Relaxed point defects in CaZnAsF (P4/nmm)

Each is one defect in a periodic cell, named by the atoms that it adds and removes. Nearby atoms may have rearranged, and its site needn't be the most stable one. Unless it was free, the lattice is the bulk crystal's, which may come from another functional.

One F vacancy (As16Ca16F15Zn16, charge -1), loosely relaxed in r2SCAN:
63
Lattice="-7.9429 -7.9429 0 7.9429 -7.9429 0 0 -7.9429 8.7815" pbc="T T T"
F 0.941 -12.861 0.008
F 2.979 -10.896 0.009
F 1 -4.969 0.009
F 4.961 -4.969 0.008
F -2.925 -4.917 0.007
F 2.98 -3.002 0.013
Ca 1.035 -14.874 1.179
Ca -3.014 -6.931 1.188
Ca -2.97 -10.928 1.282
Ca 0.988 -10.905 1.27
Ca 4.971 -10.905 1.271
Ca 0.993 -6.946 1.28
Ca 4.967 -6.947 1.278
Ca 0.988 -2.985 1.283
As 2.979 -12.901 2.744
As -4.959 -8.938 2.747
As -1.005 -16.884 2.809
As -4.962 -12.913 2.838
As -0.989 -12.91 2.793
As -0.976 -8.943 2.81
As 2.98 -8.922 2.845
As -0.994 -4.965 2.791
Zn 2.98 -14.897 4.313
Zn -2.968 -16.865 4.445
Zn 1.012 -16.887 4.372
Zn -4.961 -14.89 4.44
Zn -1.004 -14.892 4.389
Zn -2.964 -12.922 4.418
Zn 1.015 -12.906 4.357
Zn 4.947 -12.904 4.359
Zn -4.962 -10.896 4.388
Zn -0.99 -10.923 4.386
Zn 2.98 -10.947 4.371
Zn 6.949 -10.922 4.385
Zn -2.99 -8.942 4.378
Zn 0.986 -8.922 4.444
Zn -0.976 -6.948 4.388
Zn 0.982 -4.978 4.415
As 1.009 -14.889 5.937
As 4.951 -14.888 5.939
As 0.99 -18.865 5.98
As -2.976 -14.882 6.04
As -2.975 -10.923 5.985
As 0.993 -10.936 5.977
As 4.966 -10.935 5.98
As 0.999 -6.938 6.038
Ca -1.001 -20.847 7.49
Ca -0.983 -16.883 7.494
Ca 2.981 -16.877 7.492
Ca -0.982 -12.903 7.491
Ca 2.98 -12.905 7.497
Ca -0.999 -8.94 7.493
Ca -4.961 -16.833 7.601
Ca -4.96 -12.932 7.552
F -0.989 -18.86 8.773
F -2.931 -16.923 8.779
F 1.002 -16.866 8.776
F 4.958 -16.866 8.775
F -0.965 -14.898 8.755
F 2.98 -14.892 8.778
F 6.926 -14.898 8.755
F -0.993 -10.917 8.774
F 0.948 -8.981 8.779

One As vacancy (As15Ca16F16Zn16, charge -3), relaxed in r2SCAN:
63
Lattice="-7.9429 -7.9429 0 7.9429 -7.9429 0 0 -7.9429 8.7815" pbc="T T T"
F 0.995 -12.974 0.035
F 0.996 -9.012 0.074
Ca -2.994 -10.929 1.237
Ca 4.989 -10.931 1.235
Ca 0.996 -6.977 1.2
Ca 0.997 -10.988 1.287
Ca -3.003 -6.978 1.26
Ca 4.995 -6.979 1.266
Ca 0.998 -3.001 1.265
Ca 0.996 -14.944 1.411
As -1.08 -12.881 2.689
As 3.078 -12.884 2.679
As -1.01 -16.818 2.809
As -5.015 -12.901 2.79
As -4.932 -8.887 2.791
As -0.957 -8.941 2.776
As 2.951 -8.945 2.775
As -0.939 -4.952 2.791
Zn -3.014 -12.908 4.337
Zn 5.001 -12.909 4.336
Zn -0.989 -10.983 4.296
Zn 2.982 -10.989 4.293
Zn -2.978 -8.909 4.345
Zn 4.967 -8.908 4.348
Zn -0.945 -6.956 4.339
Zn 2.929 -6.957 4.339
Zn -0.837 -18.707 4.364
Zn 0.99 -13.213 4.416
Zn -5.116 -10.765 4.362
Zn 0.996 -9.02 4.378
Zn -0.936 -14.889 4.51
Zn 2.916 -14.899 4.469
Zn -6.949 -12.909 4.462
Zn 1 -15.249 5.919
As -3.097 -14.873 5.946
As 5.07 -14.874 5.938
As 0.998 -11.078 5.884
As -2.976 -10.918 5.91
As 4.968 -10.921 5.91
As 0.994 -18.914 6.007
As 0.991 -7.047 5.976
Ca -1.023 -13.003 7.38
Ca 3.018 -13 7.386
Ca -0.955 -20.888 7.494
Ca -4.969 -16.914 7.477
Ca -0.96 -16.925 7.464
Ca 2.955 -16.924 7.461
Ca -4.999 -12.942 7.496
Ca -0.984 -8.971 7.477
F 0.997 -12.998 8.631
F -1 -18.898 8.744
F 2.994 -18.896 8.744
F -2.978 -16.903 8.718
F 4.973 -16.901 8.725
F -2.946 -12.931 8.711
F 4.942 -12.934 8.713
F -0.963 -10.967 8.744
F 2.957 -10.974 8.736
F -4.984 -14.936 8.764
F -1.014 -14.931 8.756
F 3.005 -14.931 8.757
F 6.973 -14.936 8.762
F 0.996 -8.988 8.757

One As vacancy (As15Ca16F16Zn16, charge -2, atomic moments summing to 0.5 μB), relaxed in r2SCAN:
63
Lattice="-7.9429 -7.9429 0 7.9429 -7.9429 0 0 -7.9429 8.7815" pbc="T T T"
F 0.996 -12.979 0.03
F 0.996 -9.013 0.086
Ca -2.994 -10.926 1.246
Ca 4.986 -10.926 1.245
Ca 0.996 -6.974 1.213
Ca 0.996 -10.993 1.285
Ca -2.995 -6.982 1.253
Ca 4.987 -6.983 1.256
Ca 0.996 -2.987 1.276
Ca 0.996 -14.952 1.364
As -1.066 -12.875 2.698
As 3.057 -12.877 2.695
As -0.997 -16.844 2.798
As -5.005 -12.893 2.792
As 2.957 -8.952 2.782
As -4.954 -8.904 2.797
As -0.968 -8.95 2.781
As -0.946 -4.949 2.792
Zn -0.942 -14.88 4.344
Zn 2.934 -14.883 4.339
Zn -3.015 -12.892 4.341
Zn 5.005 -12.894 4.339
Zn -0.996 -10.974 4.329
Zn 2.984 -10.975 4.329
Zn -2.982 -8.934 4.345
Zn 4.974 -8.934 4.346
Zn -0.959 -6.954 4.328
Zn 2.951 -6.956 4.326
Zn -0.834 -18.712 4.385
Zn 0.995 -13.185 4.367
Zn -5.121 -10.77 4.386
Zn 0.993 -9.027 4.382
Zn -6.947 -12.905 4.451
Zn 0.996 -15.29 5.867
As -3.005 -14.881 5.923
As 4.996 -14.882 5.923
As 0.995 -11.094 5.9
As -2.983 -10.922 5.929
As 4.973 -10.925 5.926
As 0.993 -18.926 6.028
As 0.996 -7.042 5.956
Ca -1.024 -12.961 7.437
Ca 3.017 -12.961 7.44
Ca -0.959 -20.882 7.498
Ca -4.961 -16.918 7.48
Ca -0.95 -16.944 7.495
Ca 2.941 -16.943 7.494
Ca -4.993 -12.938 7.498
Ca -0.991 -8.975 7.481
F -2.977 -16.904 8.73
F 4.969 -16.903 8.731
F -4.973 -14.936 8.749
F 0.996 -12.983 8.658
F -2.955 -12.93 8.731
F 4.948 -12.932 8.731
F 2.961 -10.961 8.749
F 0.996 -8.985 8.742
F -1.003 -18.905 8.76
F 2.994 -18.905 8.759
F -1.002 -14.927 8.753
F 2.993 -14.926 8.754
F 6.964 -14.936 8.75
F -0.969 -10.959 8.75

One As vacancy (As15Ca16F16Zn16, charge -4, atomic moments summing to 0.4 μB), relaxed in r2SCAN:
63
Lattice="-7.9429 -7.9429 0 7.9429 -7.9429 0 0 -7.9429 8.7815" pbc="T T T"
F 0.996 -12.966 0.018
F -1.039 -6.975 0.023
F 3.03 -6.975 0.026
F 0.996 -9.021 0.086
Ca -2.989 -10.934 1.205
Ca 4.981 -10.936 1.203
Ca 0.995 -6.966 1.18
Ca 0.997 -10.996 1.289
Ca -3.012 -6.971 1.267
Ca 5.003 -6.971 1.27
Ca 0.995 -2.965 1.295
Ca 0.996 -14.938 1.444
As -1.057 -16.882 2.719
As -1.064 -12.891 2.691
As 3.057 -12.892 2.687
As -4.892 -8.943 2.716
As -5.003 -12.904 2.804
As -0.953 -8.945 2.775
As 2.947 -8.949 2.775
As -0.949 -4.96 2.803
Zn -0.858 -18.716 4.348
Zn -2.972 -12.947 4.336
Zn 4.962 -12.947 4.335
Zn -0.973 -10.992 4.297
Zn 2.967 -10.998 4.296
Zn -5.093 -10.775 4.347
Zn -2.981 -8.932 4.331
Zn 4.972 -8.935 4.331
Zn -0.947 -6.958 4.342
Zn 2.934 -6.959 4.341
Zn 0.998 -8.978 4.386
Zn -0.817 -15.042 4.485
Zn 2.802 -15.04 4.475
Zn 0.991 -13.223 4.494
Zn -6.95 -12.896 4.469
As -3.068 -14.906 5.925
As 5.053 -14.904 5.925
As 0.997 -10.996 5.889
As -2.975 -10.934 5.906
As 4.966 -10.935 5.906
As 0.996 -18.88 5.985
As 0.992 -7.009 5.982
Zn 0.997 -15.087 6.076
Ca -0.943 -16.888 7.446
Ca 2.936 -16.886 7.445
Ca -0.953 -13.013 7.391
Ca 2.946 -13.012 7.394
Ca -0.958 -20.883 7.476
Ca -4.971 -16.904 7.473
Ca -4.994 -12.94 7.474
Ca -0.982 -8.96 7.474
F -0.992 -18.892 8.725
F 2.985 -18.892 8.723
F -2.963 -16.896 8.698
F 4.955 -16.895 8.699
F -2.949 -12.935 8.695
F 4.942 -12.935 8.699
F -0.969 -10.961 8.718
F 2.961 -10.962 8.718
F -4.981 -14.923 8.758
F 6.971 -14.923 8.758
F 0.996 -12.897 8.78
F 0.996 -8.961 8.763

One interstitial F atom (As16Ca16F17Zn16, charge -1), loosely relaxed in r2SCAN:
65
Lattice="-7.9429 -7.9429 0 7.9429 -7.9429 0 0 -7.9429 8.7815" pbc="T T T"
F -0.979 -10.914 0.036
F -2.948 -8.979 0.025
F 4.942 -8.954 0.042
F 1.019 -8.949 0.048
F 2.978 -6.972 0.03
F -1.003 -6.941 0.013
F 0.993 -4.984 0.02
F 4.961 -4.982 0.016
F 2.978 -3.059 0.02
F -1.009 -2.982 0.034
F 0.964 -1.046 0.008
F 2.93 -13.477 0.854
Ca 1.124 -14.852 1.032
Ca -3.149 -6.892 1.058
Ca 1.036 -10.985 1.267
Ca 4.927 -10.969 1.279
Ca -2.956 -10.92 1.278
Ca 0.976 -6.954 1.3
Ca 4.981 -6.956 1.292
Ca 0.974 -2.984 1.28
As -0.992 -16.864 2.774
As -4.959 -12.881 2.789
As -0.929 -12.908 2.793
As -0.986 -8.923 2.779
As -4.966 -8.836 2.772
As -1.036 -4.962 2.813
As 2.985 -8.935 2.879
As 3.011 -12.679 3.221
Zn -4.963 -10.874 4.335
Zn -0.987 -10.895 4.334
Zn 6.955 -10.888 4.34
Zn -2.98 -8.889 4.348
Zn -2.937 -16.852 4.406
Zn 0.998 -16.833 4.35
Zn -4.959 -14.86 4.39
Zn -0.969 -14.879 4.359
Zn 2.983 -14.837 4.422
Zn -6.953 -12.889 4.38
Zn -2.956 -12.886 4.365
Zn 0.963 -8.921 4.409
Zn -1.003 -6.941 4.368
Zn 0.963 -12.864 4.545
Zn 5.022 -12.856 4.58
Zn 2.986 -10.794 4.664
As 1.005 -18.82 5.922
As -2.939 -14.852 5.937
As -2.981 -10.882 5.918
As 0.967 -6.921 5.945
As 0.978 -14.919 6.018
As 4.984 -14.923 6.024
As 0.893 -10.864 6.08
As 5.075 -10.845 6.088
Ca -4.965 -17.134 7.403
Ca -1.058 -20.847 7.467
Ca 2.978 -16.88 7.511
Ca 2.976 -12.968 7.516
Ca -4.97 -12.922 7.478
Ca -0.944 -12.909 7.48
Ca -1.018 -8.95 7.548
Ca -0.97 -16.876 7.57
F -4.944 -15.248 8.333
F 0.844 -20.775 8.619
F -2.861 -12.839 8.648
F 2.981 -18.843 8.746
F 6.948 -14.897 8.777

One interstitial As atom (As17Ca16F16Zn16, charge +1), loosely relaxed in r2SCAN:
65
Lattice="-7.9429 -7.9429 0 7.9429 -7.9429 0 0 -7.9429 8.7815" pbc="T T T"
F -1.011 -10.928 0.022
F -2.963 -8.965 0.031
F 0.99 -8.914 0.008
F -0.975 -6.964 0.021
F -2.93 -12.911 0.09
F -4.959 -10.881 0.084
F 3.021 -6.946 0.087
F 1.005 -4.916 0.118
Ca 1.154 -14.768 0.671
Ca 4.86 -11.003 1.039
Ca 0.992 -10.897 1.243
Ca -2.98 -10.913 1.317
Ca -2.96 -6.965 1.265
Ca 4.999 -7.011 1.262
Ca 1.005 -6.945 1.297
Ca 0.95 -2.921 1.288
As 2.961 -12.908 2.733
As 6.471 -9.462 2.66
As -4.947 -12.896 2.799
As -1.005 -9.006 2.823
As 2.924 -8.953 2.789
As -4.994 -8.897 2.84
As -1.007 -4.996 2.813
As -0.083 -15.574 2.915
As -0.967 -12.989 2.88
Zn -4.943 -10.906 4.33
Zn 2.982 -10.934 4.328
Zn 2.982 -6.961 4.3
Zn 3.055 -14.806 4.358
Zn -6.946 -12.869 4.354
Zn -2.984 -12.93 4.404
Zn 4.95 -12.903 4.366
Zn 1.089 -12.829 4.427
Zn -2.983 -8.94 4.402
Zn 0.993 -8.921 4.397
Zn -0.978 -6.965 4.399
Zn -1.028 -18.926 4.53
Zn -0.977 -10.9 4.495
Zn 4.862 -9.02 4.483
Zn 1.247 -16.683 4.748
Zn -0.847 -14.669 4.972
As 0.979 -18.78 5.95
As -2.971 -14.968 5.975
As 4.993 -14.892 5.959
As 4.889 -11.012 6.043
As -2.985 -10.944 5.977
As 1.028 -10.879 5.989
As 1.045 -6.897 5.959
As 1.225 -14.658 6.215
Ca -4.906 -12.853 7.332
Ca -1.008 -8.953 7.434
Ca -1.057 -20.81 7.454
Ca -4.906 -16.96 7.465
Ca 2.983 -16.814 7.531
Ca -0.993 -16.897 7.569
Ca -0.923 -12.9 7.586
Ca 3.026 -12.865 7.673
F 1.002 -20.69 8.591
F -4.779 -14.897 8.589
F 2.923 -18.85 8.671
F 4.952 -16.877 8.687
F 6.933 -14.886 8.661
F -2.965 -12.962 8.702
F -0.989 -10.924 8.692
F 1.001 -8.964 8.69

One interstitial As atom (As17Ca16F16Zn16, charge +3), loosely relaxed in r2SCAN:
65
Lattice="-7.9429 -7.9429 0 7.9429 -7.9429 0 0 -7.9429 8.7815" pbc="T T T"
F -2.988 -12.889 0.028
F -4.948 -10.93 0.025
F -1.009 -10.909 0.022
F 2.996 -10.914 0.027
F -2.972 -8.949 0.027
F 4.96 -8.95 0.03
F -2.967 -4.947 0.028
F -1.007 -2.991 0.023
Ca 0.987 -14.881 0.578
Ca 0.992 -10.866 1.231
Ca -2.926 -6.945 1.228
Ca 4.916 -6.945 1.233
Ca 0.992 -3.035 1.221
Ca -2.975 -10.922 1.268
Ca 4.968 -10.919 1.271
Ca 0.994 -6.947 1.266
As -4.965 -12.893 2.81
As -0.988 -12.912 2.846
As -1.004 -8.937 2.808
As 2.991 -8.947 2.809
As -0.996 -4.958 2.807
As -0.973 -16.876 2.858
As 2.973 -12.921 2.855
As -4.97 -8.924 2.872
As 1.056 -14.966 3.323
Zn -1.322 -14.874 4.423
Zn -3.03 -12.877 4.419
Zn 5.023 -12.881 4.429
Zn -4.962 -10.966 4.426
Zn 6.934 -10.969 4.412
Zn -1.016 -10.878 4.401
Zn 2.986 -10.877 4.414
Zn 0.992 -8.912 4.4
Zn 4.915 -8.938 4.442
Zn -0.959 -6.946 4.4
Zn 2.956 -6.948 4.399
Zn 0.992 -4.99 4.406
Zn 0.978 -17.203 4.531
Zn 3.336 -14.864 4.47
Zn 0.978 -12.605 4.479
Zn -2.918 -8.937 4.455
As 1.004 -14.903 5.825
As -2.984 -10.912 5.992
As 4.962 -10.912 5.988
As 0.998 -6.949 6.005
As 0.988 -18.962 6.071
As -3.042 -14.879 6.051
As 5.057 -14.882 6.071
As 0.99 -10.84 6.05
Ca -1.057 -20.785 7.482
Ca -4.903 -16.941 7.477
Ca -1.02 -16.902 7.536
Ca 3.009 -16.906 7.542
Ca -1.021 -12.882 7.53
Ca 3.007 -12.881 7.535
Ca -4.897 -12.848 7.481
Ca -1.049 -9.003 7.48
F 0.994 -20.726 8.684
F 0.993 -16.844 8.728
F -4.849 -14.896 8.685
F -0.956 -14.892 8.724
F 2.946 -14.893 8.728
F 6.831 -14.895 8.681
F 0.993 -12.943 8.721
F 0.996 -9.05 8.701

One interstitial As atom (As17Ca16F16Zn16, charge -1), loosely relaxed in r2SCAN:
65
Lattice="-7.9429 -7.9429 0 7.9429 -7.9429 0 0 -7.9429 8.7815" pbc="T T T"
F -0.964 -10.866 0.02
F -0.964 -6.963 0.023
F 1.02 -4.995 0.011
Ca 1.08 -14.802 1.138
Ca 4.926 -10.958 1.073
Ca 4.935 -6.843 1.113
Ca 1.089 -2.999 1.119
Ca -2.936 -10.858 1.301
Ca 1.004 -10.862 1.294
Ca -2.94 -6.958 1.304
Ca 1.006 -6.954 1.303
As 0.19 -16.853 2.804
As -4.934 -12.885 2.794
As -0.961 -12.908 2.771
As 3.01 -12.882 2.789
As -0.979 -8.921 2.848
As 5.698 -8.92 2.788
As -0.967 -4.918 2.763
As -4.773 -8.914 2.909
As 2.788 -8.917 2.909
Zn -0.953 -14.984 4.214
Zn 6.97 -10.784 4.215
Zn -6.946 -12.85 4.348
Zn 5.009 -12.841 4.347
Zn -4.995 -14.85 4.391
Zn 3.047 -14.841 4.397
Zn -2.934 -12.917 4.353
Zn 1.013 -12.916 4.356
Zn -4.895 -10.925 4.404
Zn -0.969 -10.948 4.389
Zn 2.961 -10.919 4.394
Zn -0.969 -6.884 4.376
Zn -2.874 -8.916 4.479
Zn 0.905 -8.918 4.49
Zn 1.294 -16.848 4.847
Zn -3.236 -16.853 4.87
As 1.028 -18.941 6.043
As -2.953 -14.766 6.038
As 5.016 -14.809 5.993
As -2.928 -10.954 6.002
As 0.995 -10.954 6.005
As 4.992 -10.996 6.043
As 0.991 -6.868 5.997
As 1.039 -14.759 6.052
Ca -0.959 -20.802 7.512
Ca -4.915 -16.851 7.488
Ca -0.963 -16.854 7.496
Ca 2.977 -16.845 7.48
Ca -4.939 -12.89 7.478
Ca -0.956 -12.916 7.523
Ca 3.005 -12.881 7.484
Ca -0.963 -8.907 7.464
F 4.953 -16.85 8.596
F 1.061 -8.907 8.624
F -0.962 -22.814 8.768
F -2.953 -20.758 8.764
F 1.028 -20.775 8.773
F -4.89 -18.823 8.764
F 2.953 -18.827 8.752
F -2.94 -16.852 8.772
F 1.006 -16.85 8.768
F -4.898 -14.885 8.766
F 2.964 -14.878 8.765
F -2.946 -12.958 8.777
F -0.959 -10.887 8.764

One interstitial As atom (As17Ca16F16Zn16, charge -3), loosely relaxed in r2SCAN:
65
Lattice="-7.9429 -7.9429 0 7.9429 -7.9429 0 0 -7.9429 8.7815" pbc="T T T"
F 2.976 -6.957 0.001
F -2.918 -5.004 0.029
F -4.942 -10.879 0.07
F -0.958 -6.943 0.052
F 0.964 -4.968 0.062
Ca 1.094 -14.809 1.07
Ca 4.988 -10.928 1.105
Ca 5.011 -6.848 1.063
Ca 1.051 -2.935 1.206
Ca -2.946 -10.864 1.296
Ca 1.01 -10.881 1.277
Ca -2.95 -6.971 1.309
Ca 0.999 -6.952 1.328
As -0.156 -16.737 2.618
As -4.926 -12.924 2.769
As -0.954 -12.906 2.783
As 3.006 -12.899 2.751
As -1.009 -8.894 2.839
As -4.851 -8.915 2.852
As 2.595 -8.931 2.852
As 5.296 -8.859 2.885
As -0.962 -4.781 2.886
Zn -0.933 -15.037 4.344
Zn -2.926 -12.981 4.325
Zn 1.032 -12.897 4.339
Zn -4.884 -10.938 4.339
Zn 2.992 -10.849 4.347
Zn -0.742 -18.542 4.401
Zn 3.03 -14.843 4.368
Zn -6.877 -12.867 4.382
Zn 4.977 -12.783 4.38
Zn -0.99 -10.937 4.371
Zn -2.934 -8.926 4.405
Zn 3.053 -7.024 4.359
Zn -0.989 -6.849 4.377
Zn 0.877 -8.913 4.556
Zn 1.134 -16.834 4.684
Zn -2.401 -17.019 5.202
As 4.987 -14.864 5.958
As 1.066 -14.774 6.041
As -2.932 -10.963 5.955
As 0.933 -10.968 5.987
As 0.989 -6.863 5.995
As 1.199 -18.929 6.061
As -3.014 -14.778 6.066
As 4.679 -11.122 6.153
Ca -0.994 -20.771 7.417
Ca -4.884 -16.901 7.405
Ca 3.002 -16.864 7.442
Ca -0.944 -8.921 7.413
Ca -0.887 -16.861 7.531
Ca -4.896 -12.891 7.491
Ca -0.975 -12.918 7.494
Ca 2.924 -12.898 7.578
F 4.996 -16.857 8.57
F 1.088 -8.912 8.55
F -0.948 -22.773 8.67
F 1.028 -20.763 8.732
F 1.042 -16.855 8.747
F -4.871 -14.898 8.742
F -0.952 -10.887 8.741
F -2.95 -20.756 8.769
F -0.96 -18.832 8.779
F 3.007 -18.827 8.775
F -2.928 -16.865 8.78

One interstitial As atom (As17Ca16F16Zn16, charge +2, atomic moments summing to 0.6 μB), loosely relaxed in r2SCAN:
65
Lattice="-7.9429 -7.9429 0 7.9429 -7.9429 0 0 -7.9429 8.7815" pbc="T T T"
F -2.988 -12.88 0.034
F -4.94 -10.924 0.032
F -1.015 -10.907 0.031
F 3.005 -10.911 0.041
F -2.973 -8.959 0.031
F 4.965 -8.959 0.04
F 0.994 -8.943 0.049
F -0.997 -6.946 0.042
F 2.991 -6.947 0.046
F -2.966 -4.935 0.036
F -1.013 -2.982 0.034
F 0.993 -4.952 0.05
Ca 0.98 -14.852 0.218
Ca -2.966 -10.93 1.289
Ca 0.992 -10.918 1.283
Ca 4.965 -10.924 1.3
Ca -2.974 -6.944 1.266
Ca 0.996 -6.948 1.298
Ca 4.968 -6.941 1.276
Ca 0.995 -2.98 1.26
As 2.965 -12.959 2.829
As -4.965 -12.895 2.815
As -0.97 -12.944 2.826
As 3.009 -8.954 2.828
As -4.942 -8.936 2.849
As -1.014 -8.942 2.827
As -0.991 -4.955 2.809
As -0.961 -16.864 2.853
As 1.109 -15.209 2.886
Zn -4.963 -14.89 4.39
Zn -2.985 -12.897 4.382
Zn 4.979 -12.905 4.383
Zn -5.003 -10.929 4.403
Zn -0.99 -10.925 4.377
Zn 2.962 -10.929 4.385
Zn 6.967 -10.938 4.385
Zn 0.993 -8.942 4.404
Zn -0.991 -6.943 4.384
Zn 0.993 -4.967 4.391
Zn -2.998 -16.835 4.458
Zn -1.071 -14.835 4.543
Zn 0.978 -12.853 4.507
Zn -2.94 -8.88 4.476
Zn 3.062 -14.826 4.608
Zn 0.941 -16.938 4.741
As 4.967 -10.915 5.948
As 0.989 -18.91 6.038
As -2.998 -14.864 6.027
As 4.995 -14.86 6.041
As -2.997 -10.905 5.958
As 0.99 -10.912 6.003
As 0.989 -6.945 5.971
As 0.986 -14.86 6.145
Ca -1.11 -20.733 7.432
Ca -4.865 -16.985 7.434
Ca -4.845 -12.798 7.438
Ca -1.091 -9.048 7.435
Ca -0.997 -16.866 7.593
Ca 2.985 -16.872 7.598
Ca -0.989 -12.902 7.581
Ca 2.971 -12.903 7.586
F 0.993 -20.655 8.597
F -4.804 -14.896 8.605
F 6.776 -14.894 8.595
F 0.994 -9.081 8.62

One interstitial As atom (As17Ca16F16Zn16, charge -2, atomic moments summing to 0.5 μB), loosely relaxed in r2SCAN:
65
Lattice="-7.9429 -7.9429 0 7.9429 -7.9429 0 0 -7.9429 8.7815" pbc="T T T"
F -4.915 -10.878 0.028
F -0.959 -10.883 0.021
F -2.931 -8.915 0.002
F -0.956 -6.949 0.036
F -2.934 -5.019 0.006
F 1.002 -4.97 0.033
Ca 4.97 -10.953 1.05
Ca 1.093 -14.825 1.13
Ca 4.995 -6.852 1.097
Ca 1.073 -2.951 1.181
Ca -2.941 -10.864 1.302
Ca 1.01 -10.873 1.281
Ca -2.944 -6.96 1.308
Ca 1.01 -6.947 1.306
As -0.162 -16.789 2.686
As -4.928 -12.91 2.773
As -0.951 -12.915 2.782
As 3.017 -12.876 2.766
As -0.951 -4.86 2.81
As -4.842 -8.917 2.863
As -0.996 -8.907 2.852
As 2.608 -8.921 2.855
As 5.283 -8.914 2.887
Zn -0.844 -18.637 4.288
Zn -0.898 -14.988 4.32
Zn -2.931 -12.962 4.315
Zn 1.041 -12.89 4.348
Zn 5.009 -12.802 4.345
Zn 3.039 -14.833 4.365
Zn -6.9 -12.878 4.365
Zn -4.904 -10.938 4.361
Zn -0.982 -10.941 4.381
Zn 3.002 -10.841 4.373
Zn -2.923 -8.917 4.42
Zn 3.022 -7 4.37
Zn -0.981 -6.863 4.379
Zn 0.884 -8.911 4.562
Zn 1.196 -16.845 4.668
Zn -2.536 -16.913 5.181
As 1.073 -18.912 6.029
As 1.063 -14.785 6.035
As 4.993 -14.839 5.964
As -2.947 -10.954 5.967
As 0.968 -10.965 6.004
As 0.989 -6.857 6.008
As -3.009 -14.741 6.067
As 4.844 -11.08 6.12
Ca -4.893 -16.876 7.439
Ca 2.995 -16.849 7.445
Ca -0.944 -8.911 7.436
Ca -0.973 -20.796 7.473
Ca -0.908 -16.858 7.541
Ca -4.936 -12.893 7.487
Ca -0.959 -12.918 7.505
Ca 2.97 -12.89 7.538
F 4.987 -16.853 8.583
F 1.083 -8.909 8.596
F -0.948 -22.801 8.722
F 2.978 -18.827 8.741
F 1.033 -16.851 8.74
F -0.945 -10.888 8.739
F -2.946 -20.765 8.78
F 1.028 -20.783 8.762
F -4.887 -14.894 8.759
F 2.986 -14.888 8.77

One interstitial Ca atom (As16Ca17F16Zn16, charge +2), relaxed in r2SCAN:
65
Lattice="-7.9429 -7.9429 0 7.9429 -7.9429 0 0 -7.9429 8.7815" pbc="T T T"
F -2.988 -12.91 0.032
F -4.963 -10.938 0.027
F -1.016 -10.903 0.005
F -2.956 -8.962 0.01
F 0.971 -8.912 0.008
F 4.987 -8.913 0.007
F -0.971 -6.976 0.004
F 6.929 -6.977 0.003
F 2.98 -6.943 0.029
F 1.005 -4.967 0.032
F -0.969 -2.96 0.005
F 0.971 -1.02 0.009
F 0.825 -12.907 0.192
Ca 2.979 -12.912 0.169
F 2.978 -10.759 0.174
F -4.965 -7.123 0.181
F -2.809 -4.964 0.193
Ca -2.986 -10.932 1.266
Ca 1.001 -6.943 1.266
Ca 4.958 -6.944 1.266
Ca 1.001 -2.989 1.266
Ca 0.842 -15.05 1.384
Ca 0.839 -10.767 1.383
Ca 5.119 -10.767 1.384
Ca -2.827 -7.106 1.385
As -0.939 -12.913 2.787
As 2.98 -9.007 2.783
As -4.964 -8.886 2.783
As -1.042 -4.969 2.786
As -0.992 -16.878 2.86
As -4.963 -12.914 2.91
As 2.981 -12.912 2.908
As -0.991 -8.936 2.858
Zn -2.813 -12.91 4.292
Zn -4.965 -10.769 4.265
Zn 2.979 -7.114 4.258
Zn 0.831 -4.964 4.293
Zn 0.996 -16.845 4.436
Zn -0.96 -14.891 4.414
Zn 2.98 -14.92 4.431
Zn -0.964 -10.925 4.404
Zn 2.98 -10.909 4.446
Zn 6.923 -10.924 4.405
Zn 0.996 -8.971 4.432
Zn 4.962 -8.971 4.432
Zn -2.98 -8.903 4.435
Zn -1.02 -6.949 4.411
Zn 0.977 -12.906 4.455
Zn 4.986 -12.908 4.452
As 0.976 -18.855 5.961
As -2.965 -14.905 5.958
As 1.002 -14.885 6.009
As 4.959 -14.886 6.007
As -2.961 -10.913 5.958
As 0.995 -10.928 6.01
As 4.963 -10.929 6.009
As 0.983 -6.962 5.958
Ca -4.963 -12.91 6.109
Ca -0.993 -16.883 7.498
Ca 2.98 -12.913 7.53
Ca -0.992 -8.941 7.495
Ca -1.017 -20.855 7.553
Ca -4.963 -16.913 7.551
Ca 2.98 -16.852 7.551
Ca -0.966 -12.912 7.553

One interstitial Zn atom (As16Ca16F16Zn17, charge +2), loosely relaxed in r2SCAN:
65
Lattice="-7.9429 -7.9429 0 7.9429 -7.9429 0 0 -7.9429 8.7815" pbc="T T T"
F -2.981 -12.893 0.022
F -4.954 -10.929 0.017
F -1.017 -10.933 0.02
F 2.998 -10.923 0.011
F -2.988 -8.959 0.027
F 4.953 -8.965 0.017
F 0.988 -8.941 0.002
F -2.983 -4.942 0.019
F -1.026 -2.99 0.014
Ca 0.985 -14.902 0.582
Ca 0.994 -10.915 1.246
Ca 4.946 -6.959 1.239
Ca -2.974 -6.945 1.242
Ca 0.979 -2.998 1.244
Ca -2.986 -10.929 1.272
Ca 4.957 -10.927 1.29
Ca 0.987 -6.951 1.271
As -0.944 -16.843 2.844
As -0.873 -13.034 2.82
As -4.946 -12.901 2.793
As 2.912 -12.946 2.832
As -1.015 -8.958 2.788
As 2.978 -8.934 2.802
As -5.089 -8.835 2.803
As -0.994 -4.973 2.804
Zn 0.958 -14.909 3.327
Zn -4.997 -10.924 4.329
Zn -0.961 -10.933 4.34
Zn -2.977 -12.952 4.363
Zn 4.968 -12.912 4.381
Zn 2.971 -10.899 4.361
Zn 6.957 -10.949 4.367
Zn -2.987 -8.903 4.36
Zn 0.983 -8.922 4.396
Zn 4.944 -8.926 4.391
Zn -0.99 -6.954 4.385
Zn 2.962 -6.949 4.385
Zn 0.997 -4.98 4.397
Zn 3.122 -14.871 4.547
Zn 0.977 -17.048 4.59
Zn -1.164 -14.929 4.595
Zn 1.03 -12.751 4.59
As -2.987 -10.925 5.87
As 4.959 -10.919 5.934
As 0.996 -18.931 6.032
As -3.041 -14.892 6.039
As 0.982 -14.9 6.036
As 4.998 -14.892 6.026
As 0.991 -10.862 6.028
As 0.982 -6.948 5.987
Ca -1.067 -20.792 7.443
Ca -4.904 -16.957 7.449
Ca -4.894 -12.836 7.442
Ca -1.081 -9.023 7.438
Ca -1.012 -16.9 7.566
Ca 2.979 -16.893 7.551
Ca -1.009 -12.905 7.551
Ca 2.984 -12.904 7.558
F 0.993 -20.749 8.646
F -4.863 -14.893 8.645
F 6.833 -14.91 8.639
F 0.976 -9.055 8.653
F -0.998 -14.897 8.776
F 2.97 -14.9 8.775
F 0.985 -12.913 8.78
